Relaxed point defects in Cd7ZnTe8 (F-43m)

Each is one defect in a periodic cell, named by the atoms that it adds and removes. Nearby atoms may have rearranged, and its site needn't be the most stable one. Unless it was free, the lattice is the bulk crystal's, which may come from another functional.

In in place of one Cd atom (Cd27InTe32Zn4, atomic moments summing to 0.6 μB), relaxed in HSE06:
64
Lattice="0 12.9239 0 -12.9239 0 0 0 0 12.9239" pbc="T T T"
Cd -9.679 3.225 0.007
Cd -6.465 6.451 0
In -0.061 12.853 0.058
Te -8.001 1.549 1.543
Te -11.358 4.908 1.542
Te -1.539 8.019 1.538
Te -4.886 11.369 1.537
Te -4.845 4.857 1.619
Te -8.059 8.07 1.622
Te -1.666 1.716 1.666
Te -11.196 11.248 1.664
Cd -6.463 3.228 3.219
Cd -9.682 6.449 3.227
Cd -3.218 6.497 3.218
Cd -12.915 9.679 3.224
Cd -6.415 9.692 3.22
Cd -3.23 12.92 3.229
Cd -9.645 0.038 3.257
Cd -12.874 3.265 3.26
Te -1.618 4.856 4.845
Te -8.051 11.294 4.845
Te -11.373 1.536 4.914
Te -4.852 1.612 4.851
Te -8.009 4.897 4.904
Te -4.913 7.996 4.911
Te -11.303 8.059 4.854
Te -1.538 11.368 4.885
Cd -9.689 3.226 6.436
Cd -3.222 9.692 6.415
Cd -6.464 -0.001 6.464
Cd -3.22 3.228 6.463
Zn -6.461 6.446 6.46
Cd -0.001 6.451 6.465
Cd -9.673 9.683 6.46
Zn -12.923 12.908 6.458
Te -1.544 1.549 8.001
Te -4.906 4.897 8.008
Te -8.009 8.002 8.008
Te -11.356 11.362 7.998
Te -8.08 1.616 8.08
Te -11.301 4.836 8.077
Te -1.624 8.069 8.057
Te -4.846 11.294 8.051
Cd -3.257 0.037 9.644
Cd -12.873 9.654 9.646
Cd -6.436 3.226 9.689
Cd -0.007 3.225 9.679
Cd -3.228 6.448 9.681
Cd -9.683 6.477 9.683
Cd -6.46 9.682 9.673
Cd -9.684 12.902 9.684
Te -1.665 11.246 11.195
Te -11.31 1.599 11.311
Te -8.076 4.836 11.3
Te -4.854 8.059 11.302
Te -4.913 1.536 11.373
Te -1.544 4.907 11.357
Te -11.372 7.996 11.371
Te -7.998 11.363 11.356
Cd -3.26 3.265 12.874
Zn -12.922 6.45 12.92
Cd -9.648 9.655 12.872
Cd -3.225 9.678 12.915
Zn -6.457 12.909 12.922

In in place of one Cd atom (Cd27InTe32Zn4, charge -1), relaxed in HSE06:
64
Lattice="0 12.9239 0 -12.9239 0 0 0 0 12.9239" pbc="T T T"
Zn -0.004 6.46 0.004
Zn -6.468 12.92 0.008
Cd -3.115 3.107 0.107
Cd -9.693 3.291 0.065
Cd -9.694 9.689 0.119
Cd -3.276 9.71 0.053
Te -1.365 1.378 1.362
Te -8.025 1.564 1.58
Te -4.807 4.806 1.619
Te -11.414 4.923 1.604
Te -8.031 8.034 1.641
Te -1.571 8.026 1.57
Te -4.919 11.412 1.602
Te -11.31 11.336 1.76
Cd -3.101 0.118 3.101
Cd -0.108 3.105 3.113
Cd -6.479 3.249 3.244
Cd -9.711 6.46 3.241
Cd -3.242 6.484 3.241
Cd -6.449 9.714 3.246
Cd -9.695 0.062 3.307
Cd -0.053 9.709 3.275
Te -4.803 1.619 4.803
Te -1.619 4.806 4.806
Te -11.422 1.593 4.939
Te -8.024 4.926 4.924
Te -4.929 8.014 4.929
Te -11.311 8.092 4.864
Te -8.087 11.307 4.877
Te -1.601 11.411 4.919
Cd -6.416 0.005 6.415
Cd 0.001 6.427 6.411
Cd -3.247 9.714 6.449
Cd -3.244 3.249 6.479
Cd -9.715 3.252 6.451
Zn -6.481 6.478 6.48
Cd -9.732 9.731 6.516
Zn -0.009 12.92 6.468
Te -8.033 1.643 8.033
Te -1.58 1.564 8.025
Te -4.925 4.927 8.024
Te -8.04 8.031 8.039
Te -1.641 8.033 8.03
Te -11.408 11.401 8.049
Te -11.317 4.868 8.089
Te -4.878 11.307 8.087
Cd -9.692 0.14 9.692
Cd -3.307 0.061 9.694
Cd -6.45 3.251 9.714
Cd -0.066 3.29 9.694
Cd -9.729 6.51 9.728
Cd -3.242 6.461 9.711
Cd -6.518 9.73 9.731
Cd -0.118 9.687 9.692
Te -11.345 1.76 11.345
Te -8.089 4.868 11.316
Te -4.866 8.093 11.311
Te -1.76 11.335 11.308
Te -4.939 1.593 11.421
Te -1.605 4.923 11.413
Te -11.406 8.033 11.406
Te -8.05 11.401 11.407
In -11.758 11.768 11.757
Cd -6.413 6.428 12.922
